Relaxed structures from a DFT study of the intrinsic stacking fault on (111) in a random zinc-blende Al0.25In0.75As alloy

They can include metastable forms and reference structures, such as a clean host or a free molecule. Learned potentials proposed many of the starting structures, and made any amorphous part.

The alloy (18 Al, 72 As and 54 In atoms), relaxed in r2SCAN:
144
Lattice="12.7204 -7.3442 0 0 14.6883 0 0 -2.4481 20.7933" pbc="T T T"
In 10.672 -6.134 0.402
In 8.472 -2.438 0.351
In 6.318 1.189 0.442
In 10.649 1.251 0.411
In 0.009 4.876 0.351
In 8.532 4.9 0.432
In 2.067 8.645 0.435
Al 4.157 -2.411 0.454
Al 2.137 1.14 0.5
In 4.206 4.812 0.462
In 6.325 8.612 0.455
Al 0.085 12.273 0.476
As 4.118 -2.398 2.937
As 10.623 -6.128 3.03
As 8.47 -2.399 2.982
As 2.229 1.135 2.998
As 0.008 4.885 2.985
As 0.135 12.196 2.972
As 6.296 1.308 3.085
As 10.717 1.299 3.058
As 4.214 4.733 3.092
As 8.487 4.926 3.054
As 1.969 8.617 3.078
As 6.319 8.589 3.076
Al 2.125 -1.229 3.804
In 8.491 -4.861 3.923
In 6.288 -1.203 3.857
In 10.622 -1.206 3.907
In 0.067 2.416 3.885
Al 4.216 2.383 3.88
In 8.521 2.468 3.94
Al 12.713 2.518 3.881
In 2.127 6.115 3.919
In 6.308 6.103 3.938
In 10.687 6.076 3.895
In 4.154 9.826 3.906
As 2.112 -1.237 6.283
As 4.23 2.425 6.357
As 12.604 2.521 6.373
As 12.629 -4.861 6.524
As 10.629 -1.357 6.532
As 6.354 -1.227 6.489
As 10.603 5.994 6.536
As 4.209 9.687 6.546
As 8.583 -4.829 6.558
As 8.615 2.52 6.578
As 2.224 6.17 6.555
As 6.249 6.207 6.567
Al 10.619 -3.686 7.35
In 0.014 -0.03 7.349
In 6.354 3.68 7.324
In 0.01 7.382 7.296
In 2.068 11.025 7.334
In 6.342 -3.691 7.396
In 4.189 -0.017 7.354
In 8.521 -0.003 7.358
In 2.117 3.654 7.372
Al 10.655 3.68 7.377
In 8.493 7.35 7.358
Al 4.219 7.361 7.375
As 10.597 -3.691 9.817
As 4.197 7.35 9.848
As 6.37 3.647 9.949
As 10.795 3.756 9.876
As 0.03 7.35 9.915
As 6.19 -3.57 10.021
As 0.128 -0.08 9.997
As 4.095 -0.073 10.024
As 8.494 0.028 9.978
As 2.117 3.472 10.009
As 8.491 7.379 9.977
As 2.097 11.155 9.992
In 10.688 -6.133 10.811
In 8.466 -2.466 10.793
Al 4.145 -2.425 10.833
In 6.293 1.172 10.828
In 10.655 1.274 10.837
In 0.004 4.869 10.799
In 4.21 4.879 10.801
In 8.556 4.879 10.778
In 2.11 8.643 10.843
In 6.311 8.6 10.816
Al 0.064 12.283 10.836
Al 2.092 1.14 10.859
As 4.108 -2.551 13.324
As 8.502 -2.501 13.421
As 12.705 -2.295 13.443
As 1.984 1.176 13.352
As 4.198 4.909 13.432
As 8.534 4.869 13.418
As 6.352 8.55 13.448
As 0.114 12.324 13.353
As 10.747 -6.15 13.456
As 6.345 1.168 13.458
As 10.727 1.183 13.483
As 1.985 8.663 13.503
In 4.148 -0.066 14.246
Al 2.073 11.044 14.222
In 6.318 -3.654 14.303
Al 0.013 -0.029 14.255
In 8.536 -0.035 14.322
In 2.052 3.656 14.298
In 6.355 3.668 14.281
In 10.714 3.689 14.294
Al 0.019 7.365 14.308
In 4.165 7.385 14.321
In 8.541 7.354 14.303
In 10.651 -3.669 14.39
As 2.123 11.03 16.714
As 12.585 -7.303 16.765
As 0.023 7.189 16.801
As 4.193 -0.004 16.88
As 1.974 3.693 16.949
As 6.353 3.682 16.909
As 10.638 3.652 16.924
As 4.257 7.363 16.944
As 8.586 7.452 16.948
As 10.6 -3.672 17.049
As 6.477 -3.561 16.951
As 8.529 -0.136 16.966
Al 10.625 -6.082 17.711
Al 12.676 -2.464 17.726
In 6.379 1.184 17.736
In 2.078 8.587 17.744
In 4.226 -2.465 17.794
Al 8.533 -2.461 17.782
In 2.028 1.184 17.764
In 10.673 1.168 17.781
In 4.177 4.878 17.799
In 8.504 4.942 17.756
In 6.386 8.638 17.801
In 0.046 12.274 17.781
As 10.602 -6.145 20.184
As 0.021 4.9 20.194
As 8.489 -2.406 20.254
As 4.124 -2.52 20.446
As 2.106 1.005 20.402
As 6.383 1.209 20.355
As 10.786 1.322 20.419
As 4.191 4.867 20.428
As 8.478 4.931 20.372
As 2.111 8.712 20.401
As 6.193 8.671 20.431
As 0.146 12.172 20.449

The alloy (18 Al, 72 As and 54 In atoms), relaxed in r2SCAN:
144
Lattice="12.7204 -7.3442 0 0 14.6883 0 2.1201 1.224 20.7931" pbc="T T T"
In 8.466 -2.434 0.35
In 12.728 -2.459 0.352
In 6.316 1.187 0.434
In 10.648 1.255 0.421
In 8.541 4.905 0.441
In 2.067 8.643 0.434
In 10.67 8.558 0.402
Al 2.132 1.14 0.495
In 4.207 4.818 0.452
In 6.333 8.61 0.458
Al 0.084 12.272 0.477
Al 4.152 12.276 0.454
As 4.111 12.286 2.937
As 12.724 -2.463 2.987
As 8.468 -2.403 2.982
As 2.223 1.134 2.994
As 12.852 4.848 2.973
As 10.616 8.561 3.032
As 6.294 1.302 3.077
As 10.714 1.299 3.066
As 4.211 4.733 3.082
As 8.495 4.926 3.062
As 1.968 8.615 3.076
As 6.323 8.583 3.079
In 6.284 -1.209 3.849
Al 2.119 13.46 3.802
In 12.782 -4.933 3.889
In 10.619 -1.206 3.91
Al 4.216 2.382 3.866
In 8.514 2.466 3.941
Al 12.714 2.514 3.886
In 2.124 6.114 3.913
In 6.308 6.095 3.933
In 10.693 6.081 3.905
In 4.156 9.821 3.905
In 8.487 9.828 3.936
As 4.239 2.43 6.34
As 2.106 13.461 6.28
As 12.611 2.521 6.379
As 12.626 -4.859 6.531
As 10.629 -1.348 6.536
As 6.353 -1.23 6.479
As 10.618 6.01 6.546
As 2.224 6.176 6.546
As 4.218 9.685 6.547
As 8.611 2.527 6.58
As 6.254 6.202 6.561
As 8.58 9.867 6.574
In 4.191 -0.013 7.33
In 8.511 0.001 7.35
In 12.733 0.037 7.312
In 2.125 3.657 7.343
In 6.35 3.681 7.339
In 2.081 11.033 7.322
Al 10.618 -3.675 7.359
Al 10.656 3.688 7.363
In 8.492 7.349 7.357
In 12.748 7.324 7.393
Al 4.225 7.352 7.365
In 6.337 11.005 7.419
As 10.595 -3.675 9.827
As 4.199 7.325 9.835
As 12.755 -0.004 9.937
As 10.794 3.762 9.853
As 4.098 -0.071 9.992
As 8.472 0.028 9.967
As 2.133 3.469 9.972
As 6.357 3.645 9.97
As 8.481 7.367 9.975
As 2.118 11.164 9.977
As 12.87 7.271 10.055
As 6.179 11.122 10.052
In 8.461 -2.454 10.814
In 12.754 -2.499 10.8
In 6.275 1.166 10.84
In 10.637 1.28 10.788
In 4.193 4.87 10.837
In 8.555 4.865 10.781
Al 12.793 4.91 10.824
In 6.296 8.589 10.807
In 10.673 8.56 10.793
In 2.133 8.652 10.805
Al 2.144 1.166 10.875
Al 4.138 12.296 10.861
As 12.836 4.832 13.326
As 8.493 -2.474 13.448
As 12.856 -2.491 13.449
As 10.61 1.195 13.416
As 2.244 1.306 13.377
As 8.487 4.831 13.423
As 6.311 8.555 13.437
As 10.651 8.563 13.428
As 2.12 8.721 13.448
As 4.088 12.332 13.377
As 6.229 1.11 13.477
As 4.102 4.859 13.483
Al 4.176 -0.007 14.243
In 12.828 7.325 14.235
In 10.664 -3.659 14.344
In 8.462 -0.001 14.335
Al 2.114 3.637 14.288
In 6.295 3.621 14.282
In 10.674 3.653 14.318
In 8.483 7.328 14.266
Al 2.128 11.05 14.25
In 6.269 11.058 14.26
In 12.763 0.006 14.357
In 4.17 7.347 14.358
As 4.231 -0.004 16.728
As 1.973 3.706 16.792
As 2.135 10.874 16.759
As 6.327 3.678 16.911
As 12.751 7.305 16.877
As 8.469 7.352 16.898
As 6.365 11.046 16.899
As 10.704 -3.567 16.978
As 12.722 0 17.028
As 8.611 0.104 16.974
As 10.658 3.542 16.961
As 4.091 7.378 16.992
Al 12.742 -2.403 17.724
Al 2.064 8.57 17.716
In 10.629 8.598 17.742
In 4.189 12.245 17.745
In 8.491 -2.387 17.804
In 2.146 1.239 17.777
In 6.346 1.201 17.786
Al 10.667 1.214 17.782
In 12.8 4.842 17.781
In 4.145 4.857 17.771
In 8.515 4.865 17.752
In 6.306 8.57 17.793
As 12.72 -2.465 20.193
As 2.133 8.583 20.188
As 10.614 1.272 20.254
As 8.307 -2.348 20.434
As 2.259 1.154 20.447
As 6.239 1.151 20.441
As 4.223 4.681 20.407
As 8.512 4.886 20.367
As 12.909 4.995 20.418
As 6.317 8.548 20.423
As 10.603 8.601 20.362
As 4.229 12.379 20.4

The alloy (18 Al, 72 As and 54 In atoms), relaxed in r2SCAN:
144
Lattice="12.7204 -7.3442 0 0 14.6883 0 -2.1201 1.224 20.7932" pbc="T T T"
In 0.008 4.877 0.346
In 10.676 -6.133 0.396
In 8.462 -2.434 0.352
In 6.315 1.188 0.44
In 10.645 1.249 0.411
In 8.536 4.905 0.426
In 2.065 8.641 0.442
Al 2.137 1.139 0.497
In 4.205 4.825 0.461
In 6.324 8.614 0.46
Al 0.086 12.269 0.475
Al 4.153 12.275 0.459
As 4.117 12.286 2.941
As 10.628 -6.128 3.025
As 8.47 -2.406 2.982
As 2.23 1.132 2.997
As 0.012 4.88 2.982
As 8.494 4.922 3.048
As 0.137 12.188 2.972
As 6.293 1.303 3.083
As 10.72 1.295 3.057
As 4.215 4.738 3.092
As 1.972 8.612 3.085
As 6.316 8.587 3.08
Al 2.122 13.456 3.806
In 8.491 -4.87 3.921
In 6.289 -1.208 3.853
In 10.624 -1.21 3.901
In 0.07 2.414 3.887
Al 4.216 2.387 3.875
In 8.519 2.462 3.93
In 2.124 6.112 3.93
In 6.317 6.1 3.934
In 10.69 6.078 3.887
In 4.153 9.826 3.92
Al -0.003 9.855 3.887
As 2.101 13.458 6.285
As 4.229 2.44 6.353
As -0.112 9.86 6.381
As 10.625 -1.358 6.525
As 6.35 -1.229 6.482
As -0.091 2.487 6.528
As 10.602 6.001 6.525
As 8.579 -4.836 6.556
As 8.609 2.516 6.566
As 2.216 6.177 6.567
As 6.257 6.211 6.561
As 4.205 9.697 6.563
Al 10.611 -3.687 7.338
In 4.187 -0.008 7.33
In 8.517 -0.009 7.349
In 6.36 3.687 7.321
Al 10.648 3.682 7.346
In -0.005 7.377 7.324
In 2.116 3.66 7.383
In 8.498 7.346 7.376
Al 4.227 7.358 7.365
In 2.062 11.039 7.357
In 6.35 11 7.404
In 0.006 14.663 7.362
As 10.581 -3.697 9.8
As 10.785 3.76 9.831
As 4.217 7.334 9.831
As 6.386 3.65 9.948
As 6.207 -3.568 10.031
As 4.1 -0.064 9.992
As 8.491 0.016 9.968
As 2.12 3.474 10.023
As 0.005 7.338 9.952
As 8.502 7.364 10.002
As 2.09 11.173 10.025
As 0.116 14.61 10.014
In 10.684 -6.116 10.841
In 8.482 -2.462 10.831
Al 4.166 -2.401 10.821
Al 2.103 1.129 10.847
In 6.296 1.172 10.805
In 10.622 1.306 10.823
In -0.02 4.838 10.812
In 4.228 4.87 10.81
In 8.574 4.861 10.81
In 2.126 8.631 10.784
In 6.317 8.597 10.813
Al 0.015 12.279 10.842
As 2 1.116 13.335
As 4.236 12.237 13.302
As 6.363 1.179 13.43
As 4.235 4.861 13.445
As 6.395 8.549 13.443
As 2.092 8.572 13.418
As -0.148 12.328 13.358
As 10.735 -6.024 13.498
As 8.63 -2.499 13.471
As 10.59 1.389 13.462
As -0.141 4.85 13.465
As 8.619 4.833 13.464
In 2.048 11.077 14.23
Al -0.023 14.681 14.222
Al 10.607 -3.691 14.338
In 6.391 -3.643 14.288
In 4.197 -0.008 14.299
In 2.052 3.604 14.253
In 6.416 3.645 14.322
Al 10.638 3.701 14.302
In 4.232 7.344 14.313
In 8.582 7.343 14.283
In -0.058 7.351 14.317
In 8.522 0 14.368
As 0.013 -0.008 16.713
As 10.457 -3.624 16.826
As 10.635 3.529 16.796
As 6.453 -3.554 16.936
As 4.36 0.097 16.944
As 2.082 3.66 16.888
As 8.503 7.317 16.918
As 4.228 7.351 16.933
As 2.14 11.047 16.873
As 8.483 0.006 17.036
As 6.41 3.537 16.965
As -0.142 7.376 16.963
Al 8.488 -2.398 17.723
Al 10.556 1.217 17.721
In -0.024 12.248 17.749
In 10.644 -6.107 17.772
In 4.251 -2.385 17.801
In 2.112 1.194 17.792
Al 6.415 1.209 17.772
In 8.556 4.838 17.781
In -0.079 4.864 17.772
In 4.261 4.851 17.752
In 2.058 8.577 17.788
In 6.381 8.624 17.752
As 8.471 -2.467 20.192
As 10.617 1.232 20.191
As 6.364 1.268 20.247
As 4.064 -2.347 20.43
As 2.003 1.149 20.445
As -1.972 1.15 20.444
As -0.01 4.681 20.408
As 4.262 4.884 20.366
As 8.667 4.992 20.418
As 2.07 8.552 20.419
As 6.358 8.611 20.37
As -0.006 12.377 20.404

The alloy (18 Al, 72 As and 54 In atoms), relaxed in r2SCAN:
144
Lattice="12.7204 -7.3442 0 0 14.6883 0 2.1201 1.224 20.7954" pbc="T T T"
In 12.716 -2.484 0.358
In 8.465 -2.422 0.351
In 6.338 1.195 0.44
In 10.655 1.256 0.414
In 8.551 4.909 0.418
In 10.665 8.545 0.421
In 2.054 8.632 0.439
In 6.337 8.617 0.435
Al 2.129 1.131 0.484
In 4.214 4.826 0.473
Al 0.076 12.262 0.483
Al 4.157 12.281 0.461
As 4.117 12.29 2.944
As 12.725 -2.47 2.994
As 8.465 -2.395 2.984
As 2.222 1.128 2.987
As 12.849 4.844 2.98
As 8.498 4.929 3.042
As 10.619 8.559 3.045
As 6.301 1.306 3.082
As 10.718 1.3 3.058
As 4.219 4.737 3.1
As 1.967 8.608 3.083
As 6.324 8.588 3.058
Al 2.119 13.457 3.805
In 12.788 -4.937 3.898
In 6.285 -1.201 3.865
In 10.62 -1.206 3.905
Al 4.214 2.379 3.863
In 8.522 2.472 3.934
Al 12.715 2.51 3.891
In 2.124 6.108 3.925
In 6.32 6.107 3.929
In 10.688 6.077 3.908
In 4.158 9.821 3.897
In 8.484 9.83 3.926
As 4.229 2.428 6.339
As 2.102 13.456 6.285
As 12.604 2.51 6.383
As 12.624 -4.87 6.539
As 10.623 -1.357 6.529
As 6.349 -1.221 6.497
As 10.6 6 6.547
As 4.214 9.688 6.539
As 8.612 2.525 6.57
As 2.22 6.167 6.561
As 6.256 6.216 6.557
As 8.573 9.863 6.562
Al 10.611 -3.685 7.347
In 4.182 -0.008 7.347
In 12.724 0.024 7.317
In 6.351 3.689 7.304
In 2.072 11.026 7.323
In 8.521 0.004 7.356
In 2.12 3.646 7.366
Al 10.653 3.682 7.367
In 12.732 7.306 7.385
Al 4.222 7.36 7.362
In 8.492 7.357 7.377
In 6.337 11.006 7.41
As 10.588 -3.69 9.811
As 4.205 7.351 9.832
As 12.743 -0.021 9.942
As 6.365 3.665 9.928
As 10.792 3.759 9.859
As 4.095 -0.054 10.016
As 8.5 0.041 9.976
As 2.131 3.459 10.002
As 12.846 7.243 10.042
As 8.496 7.382 10.002
As 6.193 11.13 10.04
As 2.112 11.154 9.98
In 12.734 -2.518 10.797
In 8.472 -2.447 10.8
In 6.295 1.195 10.797
In 10.657 1.293 10.827
In 4.207 4.887 10.793
In 8.553 4.871 10.773
Al 12.788 4.892 10.842
In 2.114 8.639 10.803
In 6.306 8.607 10.813
In 10.693 8.567 10.828
Al 4.144 12.291 10.825
Al 2.093 1.137 10.876
As 4.09 12.32 13.308
As 12.717 -2.602 13.439
As 8.5 -2.409 13.425
As 1.978 1.134 13.372
As 6.368 1.256 13.414
As 12.839 4.796 13.352
As 4.198 4.903 13.418
As 8.53 4.9 13.407
As 1.995 8.605 13.441
As 6.315 8.606 13.438
As 10.754 1.293 13.462
As 10.732 8.636 13.47
In 6.291 -1.226 14.228
In 4.155 2.4 14.242
In 10.713 6.11 14.244
Al 2.071 13.46 14.185
Al 12.76 -4.915 14.295
In 10.661 -1.206 14.345
In 8.542 2.435 14.331
Al 12.751 2.473 14.302
In 2.058 6.122 14.336
In 6.36 6.116 14.282
In 8.504 9.804 14.293
In 4.148 9.852 14.299
As 2.109 13.487 16.681
As 12.77 -4.731 16.795
As 12.725 2.343 16.822
As 6.331 -1.258 16.859
As 4.254 2.432 16.871
As 6.35 6.081 16.914
As 10.654 6.12 16.879
As 4.075 9.732 16.944
As 8.45 9.808 16.923
As 10.712 -1.157 17.001
As 8.62 2.33 16.968
As 2.013 6.183 16.988
Al 12.726 -2.41 17.724
Al 10.69 1.217 17.742
In 12.79 4.85 17.732
Al 2.04 8.553 17.715
In 10.659 8.622 17.706
In 8.497 -2.398 17.791
In 2.113 1.219 17.77
In 6.376 1.189 17.812
In 4.183 4.879 17.795
In 8.523 4.853 17.752
In 6.295 8.558 17.794
In 4.173 12.244 17.774
As 12.698 -2.486 20.203
As 10.629 1.28 20.232
As 2.127 8.552 20.196
As 10.61 8.608 20.338
As 8.308 -2.335 20.428
As 2.244 1.135 20.448
As 4.235 4.683 20.431
As 8.513 4.893 20.373
As 12.913 4.99 20.386
As 6.31 8.549 20.43
As 4.229 12.377 20.429
As 6.258 1.159 20.466

The alloy (18 Al, 72 As and 54 In atoms), relaxed in r2SCAN:
144
Lattice="12.7204 -7.3442 0 0 14.6883 0 -2.1201 1.224 20.7949" pbc="T T T"
In 10.665 -6.128 0.412
In 8.442 -2.419 0.364
In 6.312 1.19 0.435
In 10.66 1.245 0.405
In 4.204 4.828 0.448
In 0.015 4.867 0.361
In 8.528 4.911 0.45
In 6.314 8.628 0.427
Al 2.142 1.132 0.493
In 2.074 8.636 0.456
Al 0.096 12.262 0.471
Al 4.156 12.281 0.456
As 4.119 12.293 2.94
As 10.621 -6.129 3.039
As 8.458 -2.399 2.992
As 2.231 1.131 2.992
As 0.013 4.875 2.996
As 0.141 12.185 2.971
As 6.293 1.306 3.078
As 10.722 1.294 3.053
As 4.213 4.741 3.081
As 8.489 4.93 3.067
As 1.973 8.609 3.094
As 6.314 8.593 3.052
Al 2.124 13.458 3.806
In 8.481 -4.865 3.922
In 6.283 -1.199 3.868
In 10.621 -1.21 3.901
In 0.069 2.406 3.895
Al 4.215 2.388 3.865
In 8.522 2.463 3.926
In 2.128 6.109 3.935
In 6.305 6.112 3.929
In 10.696 6.075 3.897
In 4.158 9.827 3.907
Al -0.004 9.854 3.89
As 4.232 2.433 6.339
As 2.109 13.456 6.285
As -0.107 9.855 6.384
As 10.629 -1.358 6.526
As 6.353 -1.223 6.497
As -0.091 2.475 6.537
As 10.61 5.998 6.538
As 4.216 9.686 6.547
As 8.575 -4.829 6.558
As 8.618 2.521 6.563
As 2.225 6.169 6.571
As 6.252 6.215 6.558
Al 10.612 -3.685 7.341
In 4.187 -0.005 7.342
In 6.357 3.686 7.301
In 0.005 7.369 7.323
In 2.078 11.029 7.333
In 8.525 0.001 7.352
In 2.122 3.648 7.375
Al 10.658 3.679 7.359
In 8.495 7.349 7.361
Al 4.225 7.359 7.381
In 6.339 11.003 7.408
In 0.018 14.652 7.382
As 10.577 -3.688 9.804
As 6.366 3.652 9.923
As 10.792 3.754 9.851
As 4.202 7.346 9.855
As 6.182 -3.565 10.037
As 4.094 -0.053 10.008
As 8.493 0.035 9.97
As 2.125 3.462 10.011
As 0.017 7.324 9.95
As 8.487 7.369 9.984
As 2.116 11.16 9.992
As 0.125 14.593 10.039
In 10.677 -6.126 10.799
In 8.455 -2.452 10.793
Al 4.152 -2.386 10.837
In 6.292 1.185 10.803
In 10.644 1.29 10.827
In -0.002 4.824 10.803
In 4.215 4.872 10.802
In 8.553 4.86 10.762
In 2.109 8.644 10.815
In 6.315 8.603 10.82
Al 0.063 12.241 10.834
Al 2.099 1.137 10.875
As 4.115 -2.343 13.325
As 0.113 12.147 13.339
As 10.715 -6.059 13.436
As 8.478 -2.416 13.416
As 2 1.128 13.371
As 6.37 1.243 13.421
As -0.02 4.73 13.446
As 4.221 4.881 13.429
As 8.537 4.888 13.395
As 6.342 8.61 13.447
As 10.73 1.285 13.462
As 1.989 8.618 13.456
Al 0.031 2.39 14.248
In 10.705 6.117 14.23
Al 2.068 13.451 14.182
In 8.529 -4.872 14.327
In 6.313 -1.215 14.314
In 10.63 -1.219 14.339
In 4.174 2.382 14.295
In 2.064 6.11 14.281
In 6.383 6.115 14.277
Al -0.001 9.827 14.283
In 4.165 9.865 14.269
In 8.526 2.438 14.353
As 0.041 2.434 16.73
As 2.099 13.444 16.677
As -0.16 9.741 16.785
As 4.37 2.331 16.94
As 2.104 6.096 16.911
As 6.407 6.124 16.908
As 10.602 6.142 16.861
As 4.205 9.83 16.902
As 8.524 -4.725 16.969
As 6.454 -1.165 16.977
As 10.502 -1.163 16.991
As 8.481 2.326 17.002
Al 10.57 1.207 17.72
In 4.268 4.85 17.746
In 2.035 8.587 17.748
In 0.003 12.225 17.74
In 10.652 -6.088 17.801
In 4.224 -2.374 17.754
Al 8.477 -2.378 17.759
In 2.126 1.176 17.751
Al 6.412 1.192 17.768
In -0.048 4.855 17.762
In 8.528 4.855 17.809
In 6.383 8.621 17.75
As 8.454 -2.453 20.232
As 10.64 1.216 20.2
As 6.369 1.278 20.251
As 4.054 -2.327 20.398
As 2.005 1.147 20.42
As -0.006 4.668 20.404
As 4.266 4.888 20.369
As 8.66 5 20.445
As 2.063 8.552 20.393
As 6.353 8.61 20.374
As 0.012 12.364 20.404
As -1.98 1.152 20.47

The alloy (18 Al, 72 As and 54 In atoms), relaxed in r2SCAN:
144
Lattice="12.7204 -7.3442 0 0 14.6883 0 0 -2.4481 20.795" pbc="T T T"
In 10.679 -6.128 0.397
In 8.463 -2.424 0.359
In 6.316 1.2 0.448
In 10.657 1.246 0.399
In 0.013 4.847 0.376
In 4.198 4.812 0.449
In 8.539 4.903 0.432
In 2.059 8.623 0.437
Al 4.154 -2.403 0.451
Al 2.132 1.139 0.49
In 6.328 8.618 0.452
Al 0.087 12.266 0.487
As 4.118 -2.394 2.936
As 10.624 -6.128 3.028
As 8.464 -2.399 2.989
As 2.225 1.134 2.991
As 10.72 1.298 3.049
As 0.012 4.87 3.005
As 0.135 12.19 2.981
As 6.295 1.306 3.088
As 4.21 4.732 3.081
As 8.492 4.924 3.054
As 1.967 8.607 3.082
As 6.318 8.586 3.071
Al 2.123 -1.227 3.805
In 8.488 -4.864 3.92
In 6.285 -1.202 3.866
In 10.621 -1.205 3.902
In 0.067 2.403 3.901
Al 4.214 2.384 3.87
In 8.524 2.464 3.934
Al 12.715 2.51 3.889
In 2.129 6.11 3.932
In 6.308 6.099 3.927
In 10.689 6.078 3.898
In 4.153 9.827 3.898
As 2.108 -1.227 6.285
As 4.234 2.436 6.345
As 12.608 2.513 6.383
As 12.628 -4.865 6.539
As 10.625 -1.353 6.527
As 6.35 -1.216 6.497
As 10.606 6.001 6.538
As 4.211 9.691 6.539
As 8.575 -4.823 6.554
As 8.615 2.524 6.572
As 2.225 6.171 6.567
As 6.254 6.212 6.556
Al 10.612 -3.682 7.34
In 4.183 -0.001 7.349
In 6.358 3.687 7.32
In 0.004 7.37 7.318
In 2.074 11.032 7.329
In 6.337 -3.682 7.4
In 0.014 -0.033 7.378
In 8.521 0.004 7.362
In 2.122 3.649 7.373
Al 10.655 3.682 7.365
Al 4.227 7.363 7.367
In 8.494 7.355 7.357
As 10.585 -3.692 9.802
As 4.215 7.348 9.838
As 6.373 3.651 9.946
As 10.79 3.749 9.859
As 0.022 7.314 9.944
As 6.185 -3.563 10.029
As 0.123 -0.095 10.033
As 4.087 -0.051 10.017
As 8.492 0.033 9.982
As 2.133 3.456 10.009
As 8.496 7.377 9.978
As 2.109 11.155 9.987
In 10.683 -6.125 10.811
In 8.463 -2.461 10.788
Al 4.147 -2.39 10.823
In 6.288 1.179 10.824
In 10.653 1.279 10.831
In 0.008 4.815 10.798
In 4.214 4.882 10.796
In 8.56 4.877 10.775
In 2.117 8.633 10.795
In 6.323 8.607 10.812
Al 0.059 12.247 10.83
Al 2.086 1.137 10.888
As 4.107 -2.348 13.305
As 0.107 12.168 13.334
As 10.716 -6.053 13.449
As 12.711 -2.621 13.44
As 8.495 -2.428 13.41
As 1.969 1.134 13.389
As 6.358 1.235 13.445
As 4.207 4.905 13.421
As 8.542 4.927 13.409
As 2.001 8.605 13.433
As 6.349 8.617 13.438
As 10.751 1.277 13.469
Al 2.074 -1.238 14.184
Al 0.032 9.843 14.241
In 4.167 9.86 14.244
In 6.316 -1.251 14.285
In 10.648 -1.236 14.341
Al 0.007 2.408 14.309
In 4.146 2.404 14.261
In 8.539 2.455 14.293
In 2.05 6.113 14.314
In 6.363 6.131 14.286
In 10.716 6.135 14.286
In 8.528 -4.877 14.35
As 2.145 -1.237 16.68
As 12.713 2.493 16.725
As 12.627 -4.843 16.825
As 6.489 -1.348 16.931
As 4.211 2.412 16.895
As 8.518 2.453 16.919
As 6.327 6.139 16.919
As 10.648 6.286 16.934
As 4.222 9.785 16.87
As 8.592 -4.832 17.005
As 10.604 -1.339 16.995
As 1.95 6.058 16.955
Al 10.631 -6.051 17.717
Al 12.664 -2.509 17.724
In 2.043 1.18 17.722
In 6.378 1.169 17.735
Al 8.537 -2.47 17.775
In 4.232 -2.448 17.785
In 10.668 1.201 17.771
In 4.171 4.885 17.79
In 8.513 4.95 17.754
In 2.065 8.579 17.771
In 6.379 8.62 17.795
In 0.049 12.264 17.77
As 10.59 -6.13 20.199
As 0.019 4.854 20.202
As 8.484 -2.392 20.256
As 4.124 -2.505 20.444
As 2.106 0.996 20.374
As 6.386 1.217 20.36
As 10.793 1.327 20.417
As 4.194 4.871 20.426
As 8.484 4.937 20.377
As 2.112 8.697 20.428
As 6.187 8.678 20.431
As 0.145 12.158 20.446
